Relaxed surfaces of Ba2Zn3Ge5 (P-4m2)

Miller indices refer to the conventional cell with roughly a = 4.5 Å, c = 10.6 Å. A slab's termination, or an adsorbate's site, needn't be the most stable one. Unless it was free, the lattice is the bulk crystal's, which may come from another functional.

A (103) slab (6 Ba, 15 Ge and 9 Zn atoms), relaxed in r2SCAN with the first 10 atoms held:
30
Lattice="4.6914 0 0 0 17.3114 0 0 0 22.6291" pbc="T T F"
Ge 0 2.935 10.632
Zn 2.346 11.59 10.632
Ge 0 0.327 11.019
Ge 2.346 8.954 10.979
Ba 0 6.332 11.346
Ba 2.346 14.942 11.283
Ge 2.346 3.636 11.61
Ge 0 12.319 11.65
Zn 2.346 1.028 11.997
Zn 0 9.683 11.997
Ge 0 6.411 7.956
Ge 0 3.88 8.184
Ge 2.346 12.443 8.23
Zn 2.346 14.936 8.195
Ba 0 9.93 8.407
Ba 2.346 1.296 8.453
Ge 0 16.091 8.802
Ge 2.346 7.401 8.934
Zn 2.346 4.774 9.132
Zn 0 13.436 9.135
Ge 0 16.473 13.444
Zn 2.346 7.763 13.612
Ge 2.346 5.118 13.836
Ge 0 13.826 13.843
Ba 0 2.588 14.133
Ba 2.346 11.23 14.142
Ge 2.346 0.012 14.423
Zn 0 6.233 14.432
Ge 0 8.762 14.394
Zn 2.346 14.818 14.523

A (103) slab (6 Ba, 15 Ge and 9 Zn atoms), relaxed in r2SCAN with the first 16 atoms held:
30
Lattice="4.6914 0 0 0 17.3114 0 0 0 22.6291" pbc="T T F"
Ge 0 6.411 6.706
Ge 0 3.88 6.934
Zn 2.346 14.936 6.945
Ge 2.346 12.443 6.98
Ba 2.346 1.296 7.203
Ba 0 9.93 7.157
Ge 0 16.091 7.552
Ge 2.346 7.401 7.684
Zn 2.346 4.774 7.882
Zn 0 13.436 7.885
Ge 0 2.935 9.382
Zn 2.346 11.59 9.382
Ge 2.346 8.954 9.729
Ge 0 0.327 9.769
Ba 2.346 14.942 10.033
Ba 0 6.332 10.096
Ge 2.346 3.712 10.454
Ge 0 12.441 10.49
Zn 0 9.79 10.706
Zn 2.346 1.081 10.778
Ge 0 16.534 12.214
Zn 2.346 7.829 12.337
Ge 2.346 5.185 12.642
Ge 0 13.901 12.666
Ba 0 2.644 12.918
Ba 2.346 11.292 12.924
Ge 0 8.835 13.104
Ge 2.346 0.076 13.192
Zn 0 6.317 13.185
Zn 2.346 14.887 13.305

A (103) slab (6 Ba, 15 Ge and 9 Zn atoms), relaxed in r2SCAN with the first 16 atoms held:
30
Lattice="4.6914 0 0 0 17.3114 0 0 0 22.6291" pbc="T T F"
Zn 0 6.233 6.947
Zn 2.346 14.818 6.856
Ge 2.346 0.012 6.956
Ge 0 8.762 6.985
Ba 0 2.588 7.246
Ba 2.346 11.23 7.237
Ge 2.346 5.118 7.543
Ge 0 13.826 7.536
Zn 2.346 7.763 7.767
Ge 0 16.473 7.935
Zn 2.346 1.028 9.382
Zn 0 9.683 9.382
Ge 0 12.319 9.729
Ge 2.346 3.636 9.769
Ba 0 6.332 10.033
Ba 2.346 14.942 10.096
Ge 0 0.189 10.497
Ge 2.346 8.886 10.462
Ge 0 2.853 10.678
Zn 2.346 11.506 10.792
Zn 2.346 4.709 12.235
Zn 0 13.353 12.231
Ge 2.346 7.328 12.49
Ge 0 15.998 12.667
Ba 2.346 1.235 12.958
Ba 0 9.853 13.017
Ge 0 3.788 13.137
Ge 2.346 12.368 13.178
Zn 2.346 14.843 13.208
Ge 0 6.315 13.429

A (103) slab with H added as an adsorbate (12 Ba, 30 Ge, 1 H and 18 Zn atoms), relaxed in r2SCAN with the first 32 atoms held:
61
Lattice="9.3827 0 0 0 17.3114 0 0 0 22.6291" pbc="T T F"
Zn 0 6.233 6.947
Zn 4.691 6.233 6.947
Zn 2.346 14.818 6.856
Zn 7.037 14.818 6.856
Ge 2.346 0.012 6.956
Ge 7.037 0.012 6.956
Ge 0 8.762 6.985
Ge 4.691 8.762 6.985
Ba 0 2.588 7.246
Ba 4.691 2.588 7.246
Ba 2.346 11.23 7.237
Ba 7.037 11.23 7.237
Ge 2.346 5.118 7.543
Ge 7.037 5.118 7.543
Ge 0 13.826 7.536
Ge 4.691 13.826 7.536
Zn 2.346 7.763 7.767
Zn 7.037 7.763 7.767
Ge 0 16.473 7.935
Ge 4.691 16.473 7.935
Zn 2.346 1.028 9.382
Zn 7.037 1.028 9.382
Zn 0 9.683 9.382
Zn 4.691 9.683 9.382
Ge 0 12.319 9.729
Ge 4.691 12.319 9.729
Ge 2.346 3.636 9.769
Ge 7.037 3.636 9.769
Ba 0 6.332 10.033
Ba 4.691 6.332 10.033
Ba 2.346 14.942 10.096
Ba 7.037 14.942 10.096
Ge 2.346 8.835 10.443
Ge 0.003 0.195 10.495
Ge 4.688 0.195 10.495
Ge 7.037 8.895 10.471
Ge 4.696 2.86 10.663
Ge 9.378 2.86 10.663
Zn 2.346 11.393 10.705
Zn 7.037 11.523 10.8
Zn 2.346 4.719 12.228
Zn 7.037 4.695 12.219
Zn 4.819 13.355 12.216
Zn 9.255 13.355 12.216
Ge 2.346 7.336 12.523
Ge 7.037 7.308 12.468
Ge 4.701 16.007 12.682
Ge 9.373 16.007 12.682
Ba 2.346 1.259 12.936
Ge 2.346 12.54 12.938
Ba 7.037 1.222 12.952
Ba 4.703 9.833 12.974
Ba 9.371 9.833 12.974
Ge 4.696 3.77 13.125
Ge 9.378 3.77 13.125
Ge 7.037 12.341 13.233
Zn 7.037 14.837 13.228
Zn 2.346 15.042 13.271
Ge 4.696 6.292 13.468
Ge 9.378 6.292 13.468
H 2.346 11.533 14.172

A (103) slab with H added as an adsorbate (12 Ba, 30 Ge, 1 H and 18 Zn atoms), relaxed in r2SCAN with the first 32 atoms held:
61
Lattice="9.3827 0 0 0 17.3114 0 0 0 22.6291" pbc="T T F"
Ge 0 6.411 6.706
Ge 4.691 6.411 6.706
Ge 0 3.88 6.934
Ge 4.691 3.88 6.934
Zn 2.346 14.936 6.945
Zn 7.037 14.936 6.945
Ge 2.346 12.443 6.98
Ge 7.037 12.443 6.98
Ba 2.346 1.296 7.203
Ba 7.037 1.296 7.203
Ba 0 9.93 7.157
Ba 4.691 9.93 7.157
Ge 0 16.091 7.552
Ge 4.691 16.091 7.552
Ge 2.346 7.401 7.684
Ge 7.037 7.401 7.684
Zn 2.346 4.774 7.882
Zn 7.037 4.774 7.882
Zn 0 13.436 7.885
Zn 4.691 13.436 7.885
Ge 0 2.935 9.382
Ge 4.691 2.935 9.382
Zn 2.346 11.59 9.382
Zn 7.037 11.59 9.382
Ge 2.346 8.954 9.729
Ge 7.037 8.954 9.729
Ge 0 0.327 9.769
Ge 4.691 0.327 9.769
Ba 2.346 14.942 10.033
Ba 7.037 14.942 10.033
Ba 0 6.332 10.096
Ba 4.691 6.332 10.096
Ge 2.341 3.725 10.456
Ge 7.042 3.725 10.456
Ge 4.691 12.425 10.518
Ge 0 12.472 10.511
Zn 0 9.892 10.684
Zn 2.348 1.086 10.769
Zn 7.035 1.086 10.769
Zn 4.691 9.779 10.752
Ge 0 16.555 12.204
Ge 4.691 16.565 12.201
Zn 2.474 7.866 12.255
Zn 6.908 7.866 12.255
Ge 2.353 5.235 12.625
Ge 7.029 5.235 12.625
Ge 0 13.924 12.697
Ge 4.691 13.928 12.671
Ba 0 2.641 12.9
Ba 4.691 2.675 12.915
Ge 0 8.69 12.927
Ba 2.357 11.351 12.907
Ba 7.026 11.351 12.907
Ge 2.35 0.098 13.21
Ge 7.033 0.098 13.21
Zn 4.691 6.376 13.216
Ge 4.691 8.896 13.203
Zn 0 6.171 13.268
Zn 2.347 14.916 13.314
Zn 7.035 14.916 13.314
H 0 9.72 14.146

A (103) slab with N added as an adsorbate (12 Ba, 30 Ge, 1 N and 18 Zn atoms), relaxed in r2SCAN with the first 32 atoms held:
61
Lattice="9.3827 0 0 0 17.3114 0 0 0 22.6291" pbc="T T F"
Zn 0 6.233 6.947
Zn 4.691 6.233 6.947
Zn 2.346 14.818 6.856
Zn 7.037 14.818 6.856
Ge 2.346 0.012 6.956
Ge 7.037 0.012 6.956
Ge 0 8.762 6.985
Ge 4.691 8.762 6.985
Ba 0 2.588 7.246
Ba 4.691 2.588 7.246
Ba 2.346 11.23 7.237
Ba 7.037 11.23 7.237
Ge 2.346 5.118 7.543
Ge 7.037 5.118 7.543
Ge 0 13.826 7.536
Ge 4.691 13.826 7.536
Zn 2.346 7.763 7.767
Zn 7.037 7.763 7.767
Ge 0 16.473 7.935
Ge 4.691 16.473 7.935
Zn 2.346 1.028 9.382
Zn 7.037 1.028 9.382
Zn 0 9.683 9.382
Zn 4.691 9.683 9.382
Ge 0 12.319 9.729
Ge 4.691 12.319 9.729
Ge 2.346 3.636 9.769
Ge 7.037 3.636 9.769
Ba 0 6.332 10.033
Ba 4.691 6.332 10.033
Ba 2.346 14.942 10.096
Ba 7.037 14.942 10.096
Ge 2.408 8.962 10.401
Ge 0.006 0.17 10.472
Ge 4.691 0.185 10.511
Ge 7.016 8.877 10.491
Ge 0.007 2.804 10.649
Ge 4.673 2.857 10.679
Zn 7.021 11.532 10.793
Zn 2.349 11.603 10.79
Zn 2.367 4.581 12.208
Zn 7.058 4.679 12.19
Ge 2.38 7.228 12.23
Zn 4.681 13.358 12.247
Zn 9.375 13.37 12.264
Ge 6.756 7.295 12.537
N 0.609 7.362 12.709
Ge 0.001 16.008 12.66
Ge 4.695 16.004 12.676
Ba 9.379 9.854 12.947
Ba 2.342 1.182 13.005
Ba 7.046 1.224 12.969
Ba 4.68 9.923 13.015
Ge 0.042 3.688 13.062
Ge 4.718 3.77 13.151
Ge 2.34 12.383 13.205
Ge 7.008 12.388 13.191
Zn 2.344 14.851 13.207
Zn 7.043 14.859 13.202
Ge 4.542 6.315 13.534
Ge 8.906 6.221 13.675

A (103) slab with N added as an adsorbate (12 Ba, 30 Ge, 1 N and 18 Zn atoms), relaxed in r2SCAN with the first 32 atoms held:
61
Lattice="9.3827 0 0 0 17.3114 0 0 0 22.6291" pbc="T T F"
Zn 0 6.233 6.947
Zn 4.691 6.233 6.947
Zn 2.346 14.818 6.856
Zn 7.037 14.818 6.856
Ge 2.346 0.012 6.956
Ge 7.037 0.012 6.956
Ge 0 8.762 6.985
Ge 4.691 8.762 6.985
Ba 0 2.588 7.246
Ba 4.691 2.588 7.246
Ba 2.346 11.23 7.237
Ba 7.037 11.23 7.237
Ge 2.346 5.118 7.543
Ge 7.037 5.118 7.543
Ge 0 13.826 7.536
Ge 4.691 13.826 7.536
Zn 2.346 7.763 7.767
Zn 7.037 7.763 7.767
Ge 0 16.473 7.935
Ge 4.691 16.473 7.935
Zn 2.346 1.028 9.382
Zn 7.037 1.028 9.382
Zn 0 9.683 9.382
Zn 4.691 9.683 9.382
Ge 0 12.319 9.729
Ge 4.691 12.319 9.729
Ge 2.346 3.636 9.769
Ge 7.037 3.636 9.769
Ba 0 6.332 10.033
Ba 4.691 6.332 10.033
Ba 2.346 14.942 10.096
Ba 7.037 14.942 10.096
Ge 2.392 8.925 10.352
Ge 4.669 0.173 10.484
Ge 9.364 0.151 10.487
Ge 7.043 8.889 10.481
Ge 4.708 2.837 10.667
Ge 9.369 2.796 10.686
Zn 2.358 11.495 10.735
Zn 7.046 11.548 10.782
Zn 7.031 4.633 12.2
Zn 4.695 13.343 12.217
Zn 2.166 4.473 12.303
Zn 9.375 13.346 12.256
N 1.366 6.273 12.4
Ge 7.049 7.243 12.434
Ge 2.59 7.646 12.623
Ge 4.626 15.958 12.663
Ge 9.324 15.983 12.672
Ba 2.276 1.136 12.99
Ba 6.882 1.116 13
Ba 0.023 9.892 12.995
Ba 4.765 9.919 13.014
Ge 4.549 3.843 13.112
Ge 2.362 12.349 13.141
Ge 9.147 3.44 13.177
Ge 7.073 12.363 13.196
Zn 2.278 14.813 13.188
Zn 6.991 14.822 13.207
Ge 4.816 6.384 13.382
Ge 9.298 5.993 13.607

A (103) slab with N added as an adsorbate (12 Ba, 30 Ge, 1 N and 18 Zn atoms), relaxed in r2SCAN with the first 32 atoms held:
61
Lattice="9.3827 0 0 0 17.3114 0 0 0 22.6291" pbc="T T F"
Ge 0 6.411 6.706
Ge 4.691 6.411 6.706
Ge 0 3.88 6.934
Ge 4.691 3.88 6.934
Zn 2.346 14.936 6.945
Zn 7.037 14.936 6.945
Ge 2.346 12.443 6.98
Ge 7.037 12.443 6.98
Ba 2.346 1.296 7.203
Ba 7.037 1.296 7.203
Ba 0 9.93 7.157
Ba 4.691 9.93 7.157
Ge 0 16.091 7.552
Ge 4.691 16.091 7.552
Ge 2.346 7.401 7.684
Ge 7.037 7.401 7.684
Zn 2.346 4.774 7.882
Zn 7.037 4.774 7.882
Zn 0 13.436 7.885
Zn 4.691 13.436 7.885
Ge 0 2.935 9.382
Ge 4.691 2.935 9.382
Zn 2.346 11.59 9.382
Zn 7.037 11.59 9.382
Ge 2.346 8.954 9.729
Ge 7.037 8.954 9.729
Ge 0 0.327 9.769
Ge 4.691 0.327 9.769
Ba 2.346 14.942 10.033
Ba 7.037 14.942 10.033
Ba 0 6.332 10.096
Ba 4.691 6.332 10.096
Ge 7.012 3.702 10.445
Ge 2.374 3.782 10.386
Ge 4.74 12.344 10.498
Ge 0.03 12.424 10.535
Zn 2.339 1.235 10.647
Zn 4.725 9.738 10.711
Zn 0.005 9.751 10.727
Zn 7.025 1.103 10.753
Ge 4.828 16.15 12.121
Ge 9.185 16.513 12.248
Zn 2.378 7.756 12.331
Zn 7.053 7.779 12.354
Ge 2.331 5.147 12.616
Ge 6.988 5.173 12.615
Ge 4.903 13.612 12.719
Ge 0.116 13.912 12.715
Ba 4.664 2.625 12.839
Ba 9.276 2.712 12.872
Ba 2.4 11.152 12.88
Ba 7.136 11.19 12.933
N 3.142 16.279 12.906
Ge 2.011 0.394 13.097
Ge 0.045 8.761 13.126
Ge 4.745 8.782 13.127
Zn 4.663 6.28 13.191
Zn 9.35 6.273 13.186
Zn 2.554 14.475 13.302
Ge 6.928 17.307 13.252
Zn 7.149 14.761 13.466

A (103) slab (12 Ba, 30 Ge and 18 Zn atoms), relaxed in r2SCAN with the first 32 atoms held:
60
Lattice="9.3827 0 0 0 17.3114 0 0 0 22.6291" pbc="T T F"
Zn 0 6.233 6.947
Zn 4.691 6.233 6.947
Zn 2.346 14.818 6.856
Zn 7.037 14.818 6.856
Ge 2.346 0.012 6.956
Ge 7.037 0.012 6.956
Ge 0 8.762 6.985
Ge 4.691 8.762 6.985
Ba 0 2.588 7.246
Ba 4.691 2.588 7.246
Ba 2.346 11.23 7.237
Ba 7.037 11.23 7.237
Ge 2.346 5.118 7.543
Ge 7.037 5.118 7.543
Ge 0 13.826 7.536
Ge 4.691 13.826 7.536
Zn 2.346 7.763 7.767
Zn 7.037 7.763 7.767
Ge 0 16.473 7.935
Ge 4.691 16.473 7.935
Zn 2.346 1.028 9.382
Zn 7.037 1.028 9.382
Zn 0 9.683 9.382
Zn 4.691 9.683 9.382
Ge 0 12.319 9.729
Ge 4.691 12.319 9.729
Ge 2.346 3.636 9.769
Ge 7.037 3.636 9.769
Ba 0 6.332 10.033
Ba 4.691 6.332 10.033
Ba 2.346 14.942 10.096
Ba 7.037 14.942 10.096
Ge 0.003 0.185 10.499
Ge 4.694 0.185 10.5
Ge 2.347 8.894 10.474
Ge 7.038 8.888 10.464
Ge 0 2.84 10.663
Ge 4.688 2.842 10.664
Zn 2.346 11.525 10.786
Zn 7.037 11.519 10.782
Zn 2.339 4.698 12.221
Zn 7.034 4.702 12.22
Zn 0 13.345 12.26
Zn 4.689 13.344 12.258
Ge 2.351 7.315 12.468
Ge 7.039 7.319 12.476
Ge 0 16.008 12.684
Ge 4.69 16.007 12.684
Ba 2.345 1.218 12.96
Ba 7.036 1.215 12.96
Ba 0.001 9.852 13.018
Ba 4.692 9.852 13.019
Ge 4.688 3.763 13.121
Ge 9.377 3.762 13.12
Ge 2.345 12.358 13.189
Ge 7.038 12.357 13.182
Zn 2.345 14.837 13.198
Zn 7.035 14.837 13.195
Ge 0.004 6.286 13.459
Ge 4.701 6.286 13.456

A (103) slab (12 Ba, 30 Ge and 18 Zn atoms), relaxed in HSE06+D4 with the first 32 atoms held:
60
Lattice="9.3827 0 0 0 17.3114 0 0 0 22.6291" pbc="T T F"
Ge 0 6.411 6.706
Ge 4.691 6.411 6.706
Ge 0 3.88 6.934
Ge 4.691 3.88 6.934
Zn 2.346 14.936 6.945
Zn 7.037 14.936 6.945
Ge 2.346 12.443 6.98
Ge 7.037 12.443 6.98
Ba 2.346 1.296 7.203
Ba 7.037 1.296 7.203
Ba 0 9.93 7.157
Ba 4.691 9.93 7.157
Ge 0 16.091 7.552
Ge 4.691 16.091 7.552
Ge 2.346 7.401 7.684
Ge 7.037 7.401 7.684
Zn 2.346 4.774 7.882
Zn 7.037 4.774 7.882
Zn 0 13.436 7.885
Zn 4.691 13.436 7.885
Ge 0 2.935 9.382
Ge 4.691 2.935 9.382
Zn 2.346 11.59 9.382
Zn 7.037 11.59 9.382
Ge 2.346 8.954 9.729
Ge 7.037 8.954 9.729
Ge 0 0.327 9.769
Ge 4.691 0.327 9.769
Ba 2.346 14.942 10.033
Ba 7.037 14.942 10.033
Ba 0 6.332 10.096
Ba 4.691 6.332 10.096
Ge 2.346 3.761 10.448
Ge 7.037 3.761 10.448
Ge 0 12.468 10.512
Ge 4.691 12.468 10.512
Zn 2.346 1.11 10.74
Zn 7.037 1.11 10.74
Zn 0 9.792 10.715
Zn 4.691 9.792 10.715
Ge 0 16.597 12.151
Ge 4.691 16.597 12.151
Zn 2.346 7.872 12.287
Zn 7.037 7.872 12.287
Ge 2.346 5.208 12.615
Ge 7.037 5.208 12.615
Ge 0 13.966 12.631
Ge 4.691 13.966 12.631
Ba 0 2.691 12.884
Ba 4.691 2.691 12.884
Ba 2.346 11.342 12.89
Ba 7.037 11.342 12.89
Ge 2.346 0.13 13.225
Ge 7.037 0.13 13.225
Zn 0 6.367 13.189
Zn 4.691 6.367 13.189
Ge 0 8.891 13.152
Ge 4.691 8.891 13.152
Zn 2.346 14.93 13.338
Zn 7.037 14.93 13.338

A (103) slab with H added as an adsorbate (12 Ba, 30 Ge, 1 H and 18 Zn atoms), relaxed in HSE06+D4 with the first 32 atoms held:
61
Lattice="9.3827 0 0 0 17.3114 0 0 0 22.6291" pbc="T T F"
Ge 0 6.411 6.706
Ge 4.691 6.411 6.706
Ge 0 3.88 6.934
Ge 4.691 3.88 6.934
Zn 2.346 14.936 6.945
Zn 7.037 14.936 6.945
Ge 2.346 12.443 6.98
Ge 7.037 12.443 6.98
Ba 2.346 1.296 7.203
Ba 7.037 1.296 7.203
Ba 0 9.93 7.157
Ba 4.691 9.93 7.157
Ge 0 16.091 7.552
Ge 4.691 16.091 7.552
Ge 2.346 7.401 7.684
Ge 7.037 7.401 7.684
Zn 2.346 4.774 7.882
Zn 7.037 4.774 7.882
Zn 0 13.436 7.885
Zn 4.691 13.436 7.885
Ge 0 2.935 9.382
Ge 4.691 2.935 9.382
Zn 2.346 11.59 9.382
Zn 7.037 11.59 9.382
Ge 2.346 8.954 9.729
Ge 7.037 8.954 9.729
Ge 0 0.327 9.769
Ge 4.691 0.327 9.769
Ba 2.346 14.942 10.033
Ba 7.037 14.942 10.033
Ba 0 6.332 10.096
Ba 4.691 6.332 10.096
Ge 2.341 3.746 10.439
Ge 7.041 3.746 10.439
Ge 0 12.511 10.51
Ge 4.691 12.455 10.518
Zn 2.348 1.098 10.743
Zn 7.035 1.098 10.743
Zn 4.691 9.79 10.736
Zn 0 9.919 10.67
Zn 2.468 7.874 12.229
Zn 6.915 7.874 12.229
Ge 0 16.581 12.166
Ge 4.691 16.591 12.164
Ge 2.354 5.222 12.594
Ge 7.029 5.222 12.594
Ge 4.691 13.956 12.635
Ge 0 13.953 12.664
Ba 0 2.653 12.856
Ba 4.691 2.684 12.871
Ge 0 8.717 12.916
Ba 2.361 11.366 12.875
Ba 7.022 11.366 12.875
Ge 2.349 0.124 13.211
Ge 7.033 0.124 13.211
Zn 4.691 6.373 13.216
Ge 4.691 8.916 13.202
Zn 0 6.183 13.259
Zn 2.349 14.932 13.333
Zn 7.034 14.932 13.333
H 0 9.721 14.155

A (103) slab (12 Ba, 30 Ge and 18 Zn atoms), relaxed in HSE06+D4 with the first 32 atoms held:
60
Lattice="9.3827 0 0 0 17.3114 0 0 0 22.6291" pbc="T T F"
Zn 0 6.233 6.947
Zn 4.691 6.233 6.947
Zn 2.346 14.818 6.856
Zn 7.037 14.818 6.856
Ge 2.346 0.012 6.956
Ge 7.037 0.012 6.956
Ge 0 8.762 6.985
Ge 4.691 8.762 6.985
Ba 0 2.588 7.246
Ba 4.691 2.588 7.246
Ba 2.346 11.23 7.237
Ba 7.037 11.23 7.237
Ge 2.346 5.118 7.543
Ge 7.037 5.118 7.543
Ge 0 13.826 7.536
Ge 4.691 13.826 7.536
Zn 2.346 7.763 7.767
Zn 7.037 7.763 7.767
Ge 0 16.473 7.935
Ge 4.691 16.473 7.935
Zn 2.346 1.028 9.382
Zn 7.037 1.028 9.382
Zn 0 9.683 9.382
Zn 4.691 9.683 9.382
Ge 0 12.319 9.729
Ge 4.691 12.319 9.729
Ge 2.346 3.636 9.769
Ge 7.037 3.636 9.769
Ba 0 6.332 10.033
Ba 4.691 6.332 10.033
Ba 2.346 14.942 10.096
Ba 7.037 14.942 10.096
Ge 0 0.156 10.484
Ge 4.691 0.156 10.484
Ge 2.346 8.861 10.471
Ge 7.037 8.861 10.471
Ge 0 2.809 10.624
Ge 4.691 2.809 10.624
Zn 2.346 11.513 10.777
Zn 7.037 11.513 10.777
Zn 2.346 4.668 12.197
Zn 7.037 4.668 12.197
Zn 0 13.308 12.23
Zn 4.691 13.308 12.23
Ge 2.346 7.291 12.451
Ge 7.037 7.291 12.451
Ge 0 15.995 12.649
Ge 4.691 15.995 12.649
Ba 2.346 1.179 12.929
Ba 7.037 1.179 12.929
Ba 0 9.814 13.007
Ba 4.691 9.814 13.007
Ge 0 3.701 13.083
Ge 4.691 3.701 13.083
Ge 2.346 12.308 13.203
Ge 7.037 12.308 13.203
Zn 2.346 14.808 13.2
Zn 7.037 14.808 13.2
Ge 0 6.237 13.428
Ge 4.691 6.237 13.428

A (103) slab with N added as an adsorbate (12 Ba, 30 Ge, 1 N and 18 Zn atoms), relaxed in HSE06+D4 with the first 32 atoms held:
61
Lattice="9.3827 0 0 0 17.3114 0 0 0 22.6291" pbc="T T F"
Zn 0 6.233 6.947
Zn 4.691 6.233 6.947
Zn 2.346 14.818 6.856
Zn 7.037 14.818 6.856
Ge 2.346 0.012 6.956
Ge 7.037 0.012 6.956
Ge 0 8.762 6.985
Ge 4.691 8.762 6.985
Ba 0 2.588 7.246
Ba 4.691 2.588 7.246
Ba 2.346 11.23 7.237
Ba 7.037 11.23 7.237
Ge 2.346 5.118 7.543
Ge 7.037 5.118 7.543
Ge 0 13.826 7.536
Ge 4.691 13.826 7.536
Zn 2.346 7.763 7.767
Zn 7.037 7.763 7.767
Ge 0 16.473 7.935
Ge 4.691 16.473 7.935
Zn 2.346 1.028 9.382
Zn 7.037 1.028 9.382
Zn 0 9.683 9.382
Zn 4.691 9.683 9.382
Ge 0 12.319 9.729
Ge 4.691 12.319 9.729
Ge 2.346 3.636 9.769
Ge 7.037 3.636 9.769
Ba 0 6.332 10.033
Ba 4.691 6.332 10.033
Ba 2.346 14.942 10.096
Ba 7.037 14.942 10.096
Ge 2.414 8.936 10.4
Ge 0.006 0.132 10.452
Ge 4.692 0.155 10.494
Ge 7.02 8.842 10.494
Ge 0.008 2.757 10.603
Ge 4.673 2.812 10.632
Zn 7.026 11.525 10.78
Zn 2.347 11.605 10.78
Zn 2.362 4.541 12.208
Zn 7.055 4.647 12.165
Ge 2.375 7.218 12.2
Zn 4.686 13.327 12.225
Zn 9.378 13.332 12.24
Ge 6.756 7.272 12.509
Ge 0 15.995 12.628
N 0.601 7.327 12.659
Ge 4.693 15.999 12.651
Ba 7.055 1.183 12.938
Ba 0.007 9.81 12.93
Ba 2.338 1.149 12.969
Ge 0.029 3.629 13.02
Ba 4.686 9.892 12.996
Ge 4.725 3.698 13.105
Ge 2.344 12.328 13.222
Ge 7.017 12.332 13.207
Zn 2.347 14.816 13.206
Zn 7.034 14.824 13.201
Ge 4.54 6.254 13.482
Ge 8.923 6.184 13.643

A (103) slab with N added as an adsorbate (12 Ba, 30 Ge, 1 N and 18 Zn atoms), relaxed in HSE06+D4 with the first 32 atoms held:
61
Lattice="9.3827 0 0 0 17.3114 0 0 0 22.6291" pbc="T T F"
Zn 0 6.233 6.947
Zn 4.691 6.233 6.947
Zn 2.346 14.818 6.856
Zn 7.037 14.818 6.856
Ge 2.346 0.012 6.956
Ge 7.037 0.012 6.956
Ge 0 8.762 6.985
Ge 4.691 8.762 6.985
Ba 0 2.588 7.246
Ba 4.691 2.588 7.246
Ba 2.346 11.23 7.237
Ba 7.037 11.23 7.237
Ge 2.346 5.118 7.543
Ge 7.037 5.118 7.543
Ge 0 13.826 7.536
Ge 4.691 13.826 7.536
Zn 2.346 7.763 7.767
Zn 7.037 7.763 7.767
Ge 0 16.473 7.935
Ge 4.691 16.473 7.935
Zn 2.346 1.028 9.382
Zn 7.037 1.028 9.382
Zn 0 9.683 9.382
Zn 4.691 9.683 9.382
Ge 0 12.319 9.729
Ge 4.691 12.319 9.729
Ge 2.346 3.636 9.769
Ge 7.037 3.636 9.769
Ba 0 6.332 10.033
Ba 4.691 6.332 10.033
Ba 2.346 14.942 10.096
Ba 7.037 14.942 10.096
Ge 2.393 8.892 10.333
Ge 4.681 0.139 10.468
Ge 9.37 0.12 10.461
Ge 7.05 8.858 10.501
Ge 4.708 2.797 10.64
Ge 9.37 2.767 10.648
Zn 2.353 11.477 10.721
Zn 7.043 11.554 10.787
Zn 7.023 4.581 12.179
Zn 4.693 13.315 12.195
Zn 9.371 13.313 12.232
Zn 2.175 4.475 12.275
N 1.347 6.266 12.361
Ge 7.04 7.199 12.397
Ge 2.582 7.623 12.575
Ge 4.636 15.973 12.642
Ge 9.338 15.996 12.644
Ba 2.287 1.128 12.943
Ba 6.892 1.093 12.97
Ba 0.014 9.866 12.995
Ba 4.753 9.887 12.996
Ge 9.161 3.401 13.14
Ge 4.576 3.817 13.088
Ge 2.342 12.303 13.15
Ge 7.063 12.324 13.226
Zn 2.304 14.793 13.173
Zn 6.998 14.805 13.198
Ge 4.8 6.379 13.359
Ge 9.299 5.972 13.57
